Relaxed structures from a DFT study of these cases:
- a 2-atom Au cluster on α-cristobalite SiO2(101) with 4.9 F per nm²
- a single Au adatom on α-cristobalite SiO2(101) with 4.9 F per nm²
- a 3-atom Au cluster on α-cristobalite SiO2(101) with 4.9 F per nm²
- a 4-atom Au cluster on α-cristobalite SiO2(101) with 4.9 F per nm²
- a 5-atom Au cluster on α-cristobalite SiO2(101) with 4.9 F per nm²
- a 6-atom Au cluster on α-cristobalite SiO2(101) with 4.9 F per nm²

They can include metastable forms and reference structures, such as a clean host or a free molecule. Learned potentials proposed many of the starting structures, and made any amorphous part.

A slab (Au5F8H8O56Si32, net moment 1 μB), relaxed in r2SCAN+rVV10 with the first 40 atoms held:
109
Lattice="12.8567 0 0 -2.0524 12.6918 0 0 0 26.7" pbc="T T F"
H 7.08 2.814 2
H 3.353 5.987 2
H -0.375 9.16 2
H 8.755 12.333 2
H 1.73 0.184 2.474
H 10.859 3.357 2.474
H 7.132 6.53 2.474
H 3.405 9.703 2.474
O 5.86 1.102 3.332
O 2.133 4.275 3.332
O 11.262 7.448 3.332
O 7.535 10.621 3.332
Si 6.589 2.542 3.355
Si 2.862 5.715 3.355
Si -0.866 8.888 3.355
Si 8.264 12.061 3.355
Si 2.254 0.294 3.843
O 9.267 0.518 3.774
Si 11.383 3.467 3.843
O 5.539 3.691 3.774
Si 7.656 6.64 3.843
O 1.812 6.864 3.774
Si 3.929 9.813 3.843
O 10.941 10.037 3.774
O 0 2.816 3.898
O 9.129 5.989 3.898
O 5.402 9.162 3.898
O 1.675 12.335 3.898
Si 5.232 0.017 4.345
O 2.383 1.84 4.29
Si 1.505 3.19 4.345
O 11.512 5.013 4.29
Si 10.634 6.363 4.345
O 7.785 8.186 4.29
Si 6.907 9.536 4.345
O 4.058 11.359 4.29
O 7.806 2.578 4.414
O 4.078 5.75 4.414
O 0.351 8.923 4.414
O 9.48 12.096 4.414
Si 9.104 1.719 4.845
Si 5.376 4.891 4.846
Si 1.651 8.065 4.848
Si 10.778 11.238 4.845
O 10.408 2.673 4.866
O 6.681 5.845 4.865
O 2.952 9.022 4.864
O -0.774 12.192 4.866
O 5.262 0.645 5.834
O 1.53 3.82 5.833
O 10.662 6.987 5.836
O 6.94 10.181 5.827
O 8.9 1.122 6.329
O 5.169 4.295 6.33
O 1.465 7.477 6.338
O 10.571 10.643 6.329
O 5.64 8.435 7.244
Si 4.699 0.367 7.319
O 0.223 2.108 7.311
Si 0.97 3.541 7.318
O 9.365 5.272 7.319
Si 10.103 6.71 7.324
Si 6.372 9.875 7.305
O 1.891 11.63 7.305
O 3.658 1.525 7.732
O -0.067 4.702 7.736
O 9.057 7.866 7.732
O 5.32 11.021 7.737
Si 9.503 1.27 7.822
Si 5.782 4.446 7.82
Si 2.06 7.635 7.837
Si -1.687 10.794 7.823
O 10.974 0.611 7.898
O 7.251 3.784 7.884
O 3.532 6.983 7.925
O -0.216 10.132 7.898
O 9.647 2.821 8.245
O 5.927 5.999 8.229
O 2.193 9.193 8.244
O -1.535 12.348 8.237
Si 12.483 0.992 8.306
Si 8.757 4.159 8.31
Si 5.056 7.349 8.286
Si 1.291 10.519 8.303
O 5.908 0.388 8.387
O 2.186 3.567 8.378
O 11.311 6.747 8.391
O 7.575 9.907 8.38
O 8.516 0.487 8.825
Si 3.498 2.733 8.794
O 4.807 3.659 8.831
Si -0.234 5.907 8.799
O 1.053 6.866 8.826
Si 8.885 9.069 8.796
O 10.18 10.024 8.83
Si 5.164 12.234 8.792
F 5.192 7.989 9.713
F 12.531 1.563 9.771
F 8.789 4.726 9.775
F 1.319 11.117 9.763
F 3.28 2.115 10.226
F -0.441 5.311 10.235
F 8.684 8.484 10.234
F 4.961 11.664 10.24
Au 2.53 4.673 11.383
Au 2.622 7.237 11.648
Au 2.97 9.785 11.849
Au 4.765 5.679 12.332
Au 4.868 8.268 12.834

A slab (Au5F8H8O56Si32, net moment 1 μB), relaxed in r2SCAN+rVV10 with the first 40 atoms held:
109
Lattice="12.8567 0 0 -2.0524 12.6918 0 0 0 26.7" pbc="T T F"
H 7.08 2.814 2
H 3.353 5.987 2
H -0.375 9.16 2
H 8.755 12.333 2
H 1.73 0.184 2.474
H 10.859 3.357 2.474
H 7.132 6.53 2.474
H 3.405 9.703 2.474
O 5.86 1.102 3.332
O 2.133 4.275 3.332
O 11.262 7.448 3.332
O 7.535 10.621 3.332
Si 6.589 2.542 3.355
Si 2.862 5.715 3.355
Si -0.866 8.888 3.355
Si 8.264 12.061 3.355
Si 2.254 0.294 3.843
O 9.267 0.518 3.774
Si 11.383 3.467 3.843
O 5.539 3.691 3.774
Si 7.656 6.64 3.843
O 1.812 6.864 3.774
Si 3.929 9.813 3.843
O 10.941 10.037 3.774
O 0 2.816 3.898
O 9.129 5.989 3.898
O 5.402 9.162 3.898
O 1.675 12.335 3.898
Si 5.232 0.017 4.345
O 2.383 1.84 4.29
Si 1.505 3.19 4.345
O 11.512 5.013 4.29
Si 10.634 6.363 4.345
O 7.785 8.186 4.29
Si 6.907 9.536 4.345
O 4.058 11.359 4.29
O 7.806 2.578 4.414
O 4.078 5.75 4.414
O 0.351 8.923 4.414
O 9.48 12.096 4.414
Si 9.104 1.72 4.845
Si 5.376 4.892 4.845
Si 1.648 8.064 4.844
O 10.408 2.673 4.866
O 6.68 5.846 4.866
O 2.953 9.019 4.866
Si 10.78 11.237 4.853
O -0.774 12.193 4.863
O 5.263 0.651 5.832
O 1.542 3.834 5.828
O 10.67 6.985 5.833
O 6.926 10.162 5.836
O 8.891 1.13 6.331
O 5.167 4.298 6.33
O 1.437 7.458 6.322
O 10.6 10.659 6.348
O 0.202 2.109 7.235
Si 4.681 0.365 7.307
Si 0.951 3.541 7.299
O 9.319 5.306 7.315
Si 10.089 6.729 7.316
O 5.605 8.457 7.313
Si 6.363 9.884 7.322
O 1.889 11.621 7.279
O 3.635 1.521 7.717
O -0.089 4.702 7.716
O 9.064 7.912 7.689
O 5.323 11.052 7.731
Si 9.488 1.3 7.824
Si 5.756 4.452 7.827
Si 2.035 7.613 7.816
O 10.953 0.636 7.909
O 7.225 3.791 7.914
O 3.504 6.951 7.898
Si -1.686 10.826 7.857
O -0.213 10.175 7.977
O 9.633 2.855 8.231
O 5.902 6.005 8.246
O 2.187 9.17 8.212
Si 12.466 1.034 8.284
Si 8.734 4.186 8.313
Si 5.01 7.34 8.31
Si 1.32 10.518 8.308
O -1.554 12.389 8.251
O 5.877 0.393 8.391
O 2.144 3.55 8.388
O 11.291 6.744 8.392
O 7.565 9.914 8.393
O 8.479 0.54 8.828
Si 3.464 2.721 8.783
O 4.755 3.677 8.824
Si -0.255 5.898 8.79
O 1.043 6.849 8.825
Si 8.885 9.082 8.793
O 10.173 10.04 8.843
Si 5.148 12.26 8.781
F 12.535 1.731 9.695
F 8.782 4.75 9.778
F 5.048 7.917 9.772
F 1.493 11.097 9.762
F 3.276 2.117 10.222
F -0.448 5.298 10.223
F 8.684 8.405 10.191
F 4.953 11.678 10.235
Au 7.509 11.643 11.329
Au 10.019 12.164 11.56
Au -0.286 12.511 11.74
Au 8.963 10.025 12.836
Au -1.279 10.395 12.942

A slab (Au5F8H8O56Si32, net moment 1 μB), relaxed in r2SCAN+rVV10 with the first 40 atoms held:
109
Lattice="12.8567 0 0 -2.0524 12.6918 0 0 0 26.7" pbc="T T F"
H 7.08 2.814 2
H 3.353 5.987 2
H -0.375 9.16 2
H 8.755 12.333 2
H 1.73 0.184 2.474
H 10.859 3.357 2.474
H 7.132 6.53 2.474
H 3.405 9.703 2.474
O 5.86 1.102 3.332
O 2.133 4.275 3.332
O 11.262 7.448 3.332
O 7.535 10.621 3.332
Si 6.589 2.542 3.355
Si 2.862 5.715 3.355
Si -0.866 8.888 3.355
Si 8.264 12.061 3.355
Si 2.254 0.294 3.843
O 9.267 0.518 3.774
Si 11.383 3.467 3.843
O 5.539 3.691 3.774
Si 7.656 6.64 3.843
O 1.812 6.864 3.774
Si 3.929 9.813 3.843
O 10.941 10.037 3.774
O 0 2.816 3.898
O 9.129 5.989 3.898
O 5.402 9.162 3.898
O 1.675 12.335 3.898
Si 5.232 0.017 4.345
O 2.383 1.84 4.29
Si 1.505 3.19 4.345
O 11.512 5.013 4.29
Si 10.634 6.363 4.345
O 7.785 8.186 4.29
Si 6.907 9.536 4.345
O 4.058 11.359 4.29
O 7.806 2.578 4.414
O 4.078 5.75 4.414
O 0.351 8.923 4.414
O 9.48 12.096 4.414
Si 9.103 1.719 4.845
Si 5.378 4.892 4.848
Si 1.649 8.065 4.845
Si 10.778 11.238 4.845
O 10.408 2.674 4.866
O 6.681 5.848 4.864
O 2.953 9.019 4.867
O -0.774 12.192 4.866
O 5.263 0.646 5.832
O 1.528 3.816 5.835
O 10.669 7.005 5.827
O 6.932 10.163 5.835
O 8.897 1.123 6.329
O 5.196 4.302 6.336
O 1.442 7.475 6.334
O 10.572 10.643 6.329
Si 4.697 0.366 7.316
O 0.219 2.105 7.316
Si 0.976 3.533 7.324
O 9.374 5.274 7.277
Si 10.101 6.718 7.307
O 5.634 8.444 7.31
Si 6.372 9.883 7.322
O 1.908 11.618 7.302
O 3.638 1.511 7.718
O -0.065 4.697 7.738
O 9.051 7.865 7.726
O 5.331 11.043 7.736
Si 9.503 1.271 7.82
Si 5.785 4.447 7.838
Si 2.054 7.636 7.821
Si -1.68 10.792 7.822
O 10.971 0.604 7.892
O 7.267 3.811 7.928
O 3.519 6.973 7.899
O -0.209 10.133 7.891
O 9.663 2.827 8.23
O 2.192 9.183 8.249
O -1.537 12.345 8.242
Si 12.478 0.987 8.309
Si 8.787 4.171 8.293
O 5.91 6.001 8.26
Si 5.029 7.343 8.323
Si 1.298 10.519 8.307
O 5.906 0.402 8.383
O 2.186 3.562 8.386
O 11.31 6.751 8.377
O 7.586 9.918 8.385
O 8.512 0.508 8.831
Si 3.489 2.708 8.797
O 4.804 3.626 8.808
Si -0.244 5.905 8.787
O 1.054 6.865 8.836
Si 8.89 9.069 8.793
O 10.192 10.012 8.828
Si 5.161 12.251 8.797
F 8.917 4.777 9.746
F 12.511 1.559 9.773
F 5.085 7.959 9.768
F 1.333 11.098 9.766
F 3.285 2.086 10.219
F -0.444 5.342 10.239
F 8.69 8.473 10.227
F 4.959 11.664 10.234
Au 2.499 5.82 10.977
Au 4.917 5.113 11.528
Au 7.244 4.057 11.931
Au 2.824 4.029 12.887
Au 5.251 3.075 13.316

A slab (Au5F8H8O56Si32, net moment 1 μB), relaxed in PBEsol with the first 40 atoms held:
109
Lattice="12.8567 0 0 -2.0524 12.6918 0 0 0 26.7" pbc="T T F"
H 7.08 2.814 2
H 3.353 5.987 2
H -0.375 9.16 2
H 8.755 12.333 2
H 1.73 0.184 2.474
H 10.859 3.357 2.474
H 7.132 6.53 2.474
H 3.405 9.703 2.474
O 5.86 1.102 3.332
O 2.133 4.275 3.332
O 11.262 7.448 3.332
O 7.535 10.621 3.332
Si 6.589 2.542 3.355
Si 2.862 5.715 3.355
Si -0.866 8.888 3.355
Si 8.264 12.061 3.355
Si 2.254 0.294 3.843
O 9.267 0.518 3.774
Si 11.383 3.467 3.843
O 5.539 3.691 3.774
Si 7.656 6.64 3.843
O 1.812 6.864 3.774
Si 3.929 9.813 3.843
O 10.941 10.037 3.774
O 0 2.816 3.898
O 9.129 5.989 3.898
O 5.402 9.162 3.898
O 1.675 12.335 3.898
Si 5.232 0.017 4.345
O 2.383 1.84 4.29
Si 1.505 3.19 4.345
O 11.512 5.013 4.29
Si 10.634 6.363 4.345
O 7.785 8.186 4.29
Si 6.907 9.536 4.345
O 4.058 11.359 4.29
O 7.806 2.578 4.414
O 4.078 5.75 4.414
O 0.351 8.923 4.414
O 9.48 12.096 4.414
Si 9.106 1.718 4.857
O 10.414 2.675 4.883
Si 5.38 4.891 4.861
O 6.688 5.848 4.881
Si 1.652 8.064 4.858
O 2.959 9.022 4.882
Si 10.781 11.237 4.858
O -0.768 12.194 4.882
O 5.262 0.636 5.846
O 1.533 3.81 5.848
O 10.665 6.983 5.847
O 6.938 10.162 5.845
O 8.896 1.127 6.35
O 5.184 4.311 6.362
O 1.447 7.477 6.354
O 10.575 10.651 6.353
Si 4.698 0.383 7.343
Si 0.973 3.546 7.345
Si 10.1 6.721 7.342
O 5.615 8.455 7.325
Si 6.369 9.889 7.338
O 0.208 2.118 7.355
O 9.345 5.287 7.352
O 1.877 11.648 7.359
O 3.662 1.563 7.732
O -0.07 4.721 7.744
O 9.056 7.892 7.74
O 5.324 11.059 7.742
O 10.969 0.599 7.931
Si 9.502 1.279 7.85
Si 5.776 4.472 7.87
O 3.515 6.958 7.94
Si 2.051 7.642 7.855
O -0.215 10.125 7.943
Si -1.681 10.808 7.856
O 7.245 3.792 7.967
O 9.664 2.835 8.274
O 5.934 6.028 8.292
O 2.21 9.199 8.273
O -1.518 12.363 8.283
O 5.907 0.422 8.421
Si 12.475 0.998 8.36
O 2.174 3.59 8.43
Si 8.762 4.17 8.363
O 11.302 6.765 8.427
Si 5.023 7.359 8.361
O 7.572 9.932 8.423
Si 1.294 10.524 8.364
Si 3.49 2.741 8.835
Si -0.236 5.919 8.82
Si 8.887 9.084 8.826
Si 5.161 12.253 8.827
O 8.515 0.515 8.875
O 4.788 3.697 8.885
O 1.05 6.887 8.875
O 10.181 10.047 8.876
F 12.506 1.561 9.836
F 8.849 4.726 9.843
F 5.071 7.975 9.812
F 1.332 11.079 9.842
F 3.284 2.102 10.26
F -0.451 5.314 10.269
F 8.695 8.48 10.268
F 4.956 11.658 10.27
Au 2.059 5.033 11.664
Au 4.6 5.253 11.956
Au 7.127 5.678 12.198
Au 2.932 7.046 13.115
Au 5.523 7.361 13.394

A slab (Au5F8H8O56Si32, net moment 1 μB), relaxed in rev-vdW-DF2 with the first 40 atoms held:
109
Lattice="12.8567 0 0 -2.0524 12.6918 0 0 0 26.7" pbc="T T F"
H 7.08 2.814 2
H 3.353 5.987 2
H -0.375 9.16 2
H 8.755 12.333 2
H 1.73 0.184 2.474
H 10.859 3.357 2.474
H 7.132 6.53 2.474
H 3.405 9.703 2.474
O 5.86 1.102 3.332
O 2.133 4.275 3.332
O 11.262 7.448 3.332
O 7.535 10.621 3.332
Si 6.589 2.542 3.355
Si 2.862 5.715 3.355
Si -0.866 8.888 3.355
Si 8.264 12.061 3.355
Si 2.254 0.294 3.843
O 9.267 0.518 3.774
Si 11.383 3.467 3.843
O 5.539 3.691 3.774
Si 7.656 6.64 3.843
O 1.812 6.864 3.774
Si 3.929 9.813 3.843
O 10.941 10.037 3.774
O 0 2.816 3.898
O 9.129 5.989 3.898
O 5.402 9.162 3.898
O 1.675 12.335 3.898
Si 5.232 0.017 4.345
O 2.383 1.84 4.29
Si 1.505 3.19 4.345
O 11.512 5.013 4.29
Si 10.634 6.363 4.345
O 7.785 8.186 4.29
Si 6.907 9.536 4.345
O 4.058 11.359 4.29
O 7.806 2.578 4.414
O 4.078 5.75 4.414
O 0.351 8.923 4.414
O 9.48 12.096 4.414
Si 9.104 1.714 4.863
O 10.415 2.674 4.893
Si 5.379 4.888 4.868
O 6.689 5.848 4.891
Si 1.65 8.061 4.865
O 2.96 9.02 4.891
Si 10.779 11.234 4.864
O -0.767 12.194 4.892
O 5.263 0.646 5.846
O 1.53 3.823 5.847
O 10.662 6.999 5.845
O 6.941 10.178 5.842
O 8.884 1.102 6.349
O 5.183 4.295 6.367
O 1.433 7.46 6.357
O 10.566 10.631 6.355
Si 4.679 0.377 7.337
O 0.2 2.103 7.327
Si 0.953 3.545 7.338
O 9.334 5.271 7.314
Si 10.074 6.72 7.331
O 5.601 8.436 7.27
Si 6.345 9.883 7.324
O 1.872 11.628 7.334
O 3.626 1.549 7.722
O -0.104 4.712 7.742
O 9.012 7.879 7.732
O 5.285 11.044 7.731
Si 9.498 1.25 7.85
O 10.969 0.565 7.924
Si 5.773 4.455 7.88
O 3.506 6.925 7.94
Si 2.04 7.617 7.861
O -0.218 10.094 7.942
Si -1.686 10.783 7.86
O 7.245 3.773 7.986
Si 12.477 0.981 8.343
O 9.675 2.815 8.253
Si 8.775 4.154 8.345
O 5.934 6.019 8.294
Si 5.019 7.353 8.333
O 2.217 9.179 8.271
O -1.509 12.346 8.276
O 5.882 0.418 8.428
O 2.15 3.588 8.434
O 11.269 6.766 8.429
O 7.535 9.918 8.431
Si 1.295 10.507 8.353
Si 3.466 2.727 8.833
Si -0.271 5.911 8.825
Si 8.856 9.07 8.829
Si 5.136 12.237 8.828
O 8.503 0.491 8.876
O 4.772 3.679 8.888
O 1.027 6.869 8.88
O 10.161 10.027 8.874
F 12.513 1.568 9.816
F 8.903 4.731 9.823
F 5.074 8.02 9.769
F 1.338 11.082 9.829
F 3.256 2.079 10.259
F -0.497 5.295 10.272
F 8.667 8.456 10.274
F 4.929 11.624 10.269
Au 2.09 5.013 11.638
Au 4.661 5.317 11.861
Au 7.208 5.852 12.029
Au 2.938 7.267 12.777
Au 5.556 7.608 13.124

A slab (Au5F8H8O56Si32, net moment 1 μB), relaxed in PBEsol with the first 40 atoms held:
109
Lattice="12.8567 0 0 -2.0524 12.6918 0 0 0 26.7" pbc="T T F"
H 7.08 2.814 2
H 3.353 5.987 2
H -0.375 9.16 2
H 8.755 12.333 2
H 1.73 0.184 2.474
H 10.859 3.357 2.474
H 7.132 6.53 2.474
H 3.405 9.703 2.474
O 5.86 1.102 3.332
O 2.133 4.275 3.332
O 11.262 7.448 3.332
O 7.535 10.621 3.332
Si 6.589 2.542 3.355
Si 2.862 5.715 3.355
Si -0.866 8.888 3.355
Si 8.264 12.061 3.355
Si 2.254 0.294 3.843
O 9.267 0.518 3.774
Si 11.383 3.467 3.843
O 5.539 3.691 3.774
Si 7.656 6.64 3.843
O 1.812 6.864 3.774
Si 3.929 9.813 3.843
O 10.941 10.037 3.774
O 0 2.816 3.898
O 9.129 5.989 3.898
O 5.402 9.162 3.898
O 1.675 12.335 3.898
Si 5.232 0.017 4.345
O 2.383 1.84 4.29
Si 1.505 3.19 4.345
O 11.512 5.013 4.29
Si 10.634 6.363 4.345
O 7.785 8.186 4.29
Si 6.907 9.536 4.345
O 4.058 11.359 4.29
O 7.806 2.578 4.414
O 4.078 5.75 4.414
O 0.351 8.923 4.414
O 9.48 12.096 4.414
Si 9.106 1.718 4.857
O 10.414 2.674 4.883
Si 5.378 4.891 4.858
O 6.686 5.848 4.882
Si 1.651 8.063 4.857
O 2.959 9.021 4.883
Si 10.783 11.237 4.862
O -0.767 12.195 4.881
O 5.264 0.64 5.847
O 1.539 3.82 5.843
O 10.667 6.98 5.846
O 6.933 10.154 5.849
O 8.896 1.131 6.352
O 5.172 4.304 6.354
O 1.44 7.474 6.351
O 10.589 10.662 6.365
Si 4.695 0.368 7.338
O 0.205 2.11 7.307
Si 0.964 3.543 7.333
Si 10.097 6.73 7.342
Si 6.375 9.888 7.348
O 1.888 11.626 7.332
O 9.32 5.307 7.36
O 5.611 8.459 7.361
O 3.648 1.536 7.739
O -0.08 4.712 7.739
O 9.069 7.919 7.724
O 5.334 11.065 7.751
O 10.965 0.618 7.936
Si 9.501 1.302 7.851
O 7.234 3.778 7.946
Si 5.768 4.459 7.858
O 3.51 6.946 7.931
Si 2.043 7.628 7.851
Si -1.68 10.824 7.876
O -0.213 10.145 7.973
O 9.663 2.859 8.268
O 5.929 6.013 8.288
O 2.205 9.184 8.274
O -1.525 12.382 8.297
O 5.894 0.41 8.429
Si 12.473 1.02 8.351
O 2.161 3.573 8.424
Si 8.742 4.182 8.365
O 11.303 6.763 8.423
Si 5.015 7.342 8.366
O 7.577 9.935 8.429
Si 1.307 10.522 8.363
Si 3.48 2.729 8.824
Si -0.243 5.905 8.826
Si 8.894 9.089 8.836
Si 5.165 12.265 8.822
O 8.503 0.546 8.876
O 4.772 3.693 8.875
O 1.055 6.863 8.874
O 10.185 10.053 8.888
F 12.524 1.655 9.798
F 8.785 4.732 9.844
F 5.044 7.905 9.841
F 1.404 11.1 9.831
F 3.285 2.124 10.267
F -0.446 5.305 10.267
F 8.691 8.434 10.253
F 4.969 11.676 10.281
Au 7.478 11.634 11.671
Au 9.981 12.117 11.995
Au -0.347 12.453 12.325
Au 8.834 10.043 13.269
Au -1.447 10.447 13.594

A slab (Au5F8H8O56Si32, net moment 1 μB), relaxed in rev-vdW-DF2 with the first 40 atoms held:
109
Lattice="12.8567 0 0 -2.0524 12.6918 0 0 0 26.7" pbc="T T F"
H 7.08 2.814 2
H 3.353 5.987 2
H -0.375 9.16 2
H 8.755 12.333 2
H 1.73 0.184 2.474
H 10.859 3.357 2.474
H 7.132 6.53 2.474
H 3.405 9.703 2.474
O 5.86 1.102 3.332
O 2.133 4.275 3.332
O 11.262 7.448 3.332
O 7.535 10.621 3.332
Si 6.589 2.542 3.355
Si 2.862 5.715 3.355
Si -0.866 8.888 3.355
Si 8.264 12.061 3.355
Si 2.254 0.294 3.843
O 9.267 0.518 3.774
Si 11.383 3.467 3.843
O 5.539 3.691 3.774
Si 7.656 6.64 3.843
O 1.812 6.864 3.774
Si 3.929 9.813 3.843
O 10.941 10.037 3.774
O 0 2.816 3.898
O 9.129 5.989 3.898
O 5.402 9.162 3.898
O 1.675 12.335 3.898
Si 5.232 0.017 4.345
O 2.383 1.84 4.29
Si 1.505 3.19 4.345
O 11.512 5.013 4.29
Si 10.634 6.363 4.345
O 7.785 8.186 4.29
Si 6.907 9.536 4.345
O 4.058 11.359 4.29
O 7.806 2.578 4.414
O 4.078 5.75 4.414
O 0.351 8.923 4.414
O 9.48 12.096 4.414
Si 9.104 1.715 4.864
O 10.415 2.674 4.893
Si 5.377 4.888 4.864
O 6.688 5.848 4.892
Si 1.649 8.06 4.863
O 2.961 9.02 4.893
Si 10.781 11.233 4.871
O -0.766 12.194 4.89
O 5.261 0.657 5.843
O 1.54 3.837 5.841
O 10.671 6.99 5.845
O 6.928 10.167 5.848
O 1.429 7.447 6.349
O 8.883 1.117 6.357
O 5.159 4.287 6.355
O 10.588 10.646 6.373
Si 4.666 0.372 7.325
O 0.193 2.099 7.263
Si 0.939 3.545 7.32
O 9.314 5.295 7.333
Si 10.078 6.732 7.334
O 5.598 8.45 7.329
Si 6.352 9.892 7.341
O 1.874 11.616 7.297
O 3.604 1.531 7.728
O -0.118 4.708 7.729
O 9.033 7.917 7.7
O 5.291 11.059 7.74
O 10.955 0.588 7.943
Si 9.489 1.278 7.86
O 7.23 3.751 7.946
Si 5.761 4.438 7.861
O 3.507 6.913 7.931
Si 2.038 7.6 7.851
Si -1.687 10.807 7.891
O -0.214 10.129 8.006
Si 12.469 1.017 8.326
O 9.663 2.841 8.269
O 5.935 5.999 8.283
Si 5.017 7.33 8.347
O 2.215 9.165 8.25
Si 1.321 10.508 8.346
O -1.527 12.374 8.301
O 5.86 0.417 8.427
O 2.128 3.574 8.43
Si 8.743 4.17 8.35
O 11.275 6.767 8.432
O 7.547 9.938 8.437
Si 3.447 2.722 8.825
Si -0.273 5.898 8.829
Si 8.864 9.078 8.829
Si 5.126 12.258 8.821
O 8.476 0.53 8.881
O 4.751 3.677 8.874
O 1.04 6.845 8.877
O 10.163 10.038 8.898
F 12.526 1.697 9.76
F 8.788 4.743 9.826
F 5.049 7.915 9.821
F 1.473 11.098 9.811
F 8.656 8.396 10.239
F 3.254 2.105 10.271
F -0.475 5.281 10.268
F 4.911 11.655 10.276
Au 7.471 11.634 11.661
Au 10.014 12.129 11.877
Au -0.268 12.472 12.087
Au 8.936 9.951 13.132
Au -1.278 10.304 13.239

A slab (Au6F8H8O56Si32), relaxed in r2SCAN+rVV10 with the first 40 atoms held:
110
Lattice="12.8567 0 0 -2.0524 12.6918 0 0 0 26.7" pbc="T T F"
H 7.08 2.814 2
H 3.353 5.987 2
H -0.375 9.16 2
H 8.755 12.333 2
H 1.73 0.184 2.474
H 10.859 3.357 2.474
H 7.132 6.53 2.474
H 3.405 9.703 2.474
O 5.86 1.102 3.332
O 2.133 4.275 3.332
O 11.262 7.448 3.332
O 7.535 10.621 3.332
Si 6.589 2.542 3.355
Si 2.862 5.715 3.355
Si -0.866 8.888 3.355
Si 8.264 12.061 3.355
Si 2.254 0.294 3.843
O 9.267 0.518 3.774
Si 11.383 3.467 3.843
O 5.539 3.691 3.774
Si 7.656 6.64 3.843
O 1.812 6.864 3.774
Si 3.929 9.813 3.843
O 10.941 10.037 3.774
O 0 2.816 3.898
O 9.129 5.989 3.898
O 5.402 9.162 3.898
O 1.675 12.335 3.898
Si 5.232 0.017 4.345
O 2.383 1.84 4.29
Si 1.505 3.19 4.345
O 11.512 5.013 4.29
Si 10.634 6.363 4.345
O 7.785 8.186 4.29
Si 6.907 9.536 4.345
O 4.058 11.359 4.29
O 7.806 2.578 4.414
O 4.078 5.75 4.414
O 0.351 8.923 4.414
O 9.48 12.096 4.414
Si 9.103 1.718 4.846
Si 5.376 4.891 4.847
Si 1.65 8.065 4.847
Si 10.778 11.237 4.846
O 10.408 2.673 4.867
O 6.681 5.845 4.866
O 2.953 9.021 4.866
O -0.775 12.193 4.866
O 5.259 0.637 5.838
O 1.531 3.82 5.833
O 10.66 6.983 5.838
O 6.95 10.191 5.823
O 8.897 1.126 6.331
O 5.173 4.298 6.333
O 1.45 7.478 6.335
O 10.577 10.641 6.331
O 5.633 8.431 7.188
Si 4.695 0.365 7.324
O 0.218 2.105 7.306
Si 0.967 3.537 7.317
O 9.364 5.266 7.324
Si 10.1 6.705 7.325
Si 6.366 9.871 7.292
O 1.879 11.632 7.324
O 3.664 1.535 7.731
O -0.072 4.698 7.732
O 9.052 7.86 7.733
O 5.312 11.014 7.727
Si 9.498 1.267 7.826
Si 5.777 4.458 7.827
Si 2.054 7.634 7.83
Si -1.689 10.794 7.828
O 10.97 0.61 7.899
O 7.245 3.792 7.905
O 3.524 6.976 7.895
O -0.221 10.128 7.919
O 5.925 6.016 8.224
Si 5.046 7.361 8.247
O 2.193 9.189 8.242
O -1.537 12.349 8.24
Si 12.479 0.992 8.306
O 9.638 2.818 8.257
Si 8.754 4.159 8.323
Si 1.289 10.514 8.32
O 5.907 0.383 8.39
O 2.177 3.563 8.382
O 11.306 6.745 8.396
O 7.556 9.886 8.383
O 8.514 0.475 8.823
Si 3.495 2.737 8.798
O 4.796 3.676 8.834
Si -0.237 5.905 8.793
O 1.05 6.863 8.822
Si 8.877 9.064 8.794
O 10.165 10.028 8.827
Si 5.161 12.222 8.79
F 5.166 8.06 9.646
F 12.53 1.571 9.769
F 8.8 4.734 9.787
F 1.331 11.092 9.787
F 3.278 2.115 10.226
F -0.44 5.301 10.23
F 8.69 8.477 10.236
F 4.96 11.643 10.234
Au 2.341 4.731 11.345
Au 2.581 7.281 11.717
Au 4.726 5.561 11.912
Au 3.026 9.804 12.051
Au 7.028 6.589 12.483
Au 5.022 8.231 12.577
